Relaxed structures from a DFT study of the gas-phase oxidative addition Ru(tmm)(CO)2 + HI → RuH(tmm)I(CO)2; tmm: trimethylenemethane

They can include metastable forms and fragments. Learned potentials proposed many of the starting structures.

A free molecule (6 C, 7 H, 1 I, 2 O and 1 Ru atoms, triplet), relaxed in ωB97X-D3(BJ):
17
pbc="F F F"
Ru -0.442 0.372 -0.955
C 1.428 -0.24 -0.045
H 1.833 -1.103 -0.581
H 2.179 0.52 0.188
C 0.416 -0.48 0.964
C 0.352 0.322 2.153
H 1.13 1.058 2.367
H -0.484 0.218 2.849
C -0.641 -1.362 0.627
H -0.449 -2.244 0.014
H -1.527 -1.402 1.267
C -0.221 -1.038 -2.284
O -0.08 -1.819 -3.095
C -0.641 2.057 -0.01
O -0.748 3.082 0.469
H 0.623 1.165 -1.823
I -2.727 0.894 -2.103

The reactants' complex (6 C, 7 H, 1 I, 2 O and 1 Ru atoms, singlet), relaxed in ωB97X-D3(BJ):
17
pbc="F F F"
Ru 0.026 -0.222 0.539
C 1.48 0.576 -0.924
H 2.263 -0.122 -1.234
H 1.812 1.605 -0.751
C 0.148 0.369 -1.418
C -0.245 -1.023 -1.43
H -1.279 -1.266 -1.696
H 0.495 -1.768 -1.737
C -0.854 1.238 -0.874
H -1.899 1.06 -1.144
H -0.589 2.281 -0.676
C 1.104 -1.636 1.22
O 1.759 -2.511 1.561
C -1.619 -0.827 1.281
O -2.632 -1.19 1.675
I 0.693 1.577 2.39
H -0.664 1.86 3.217
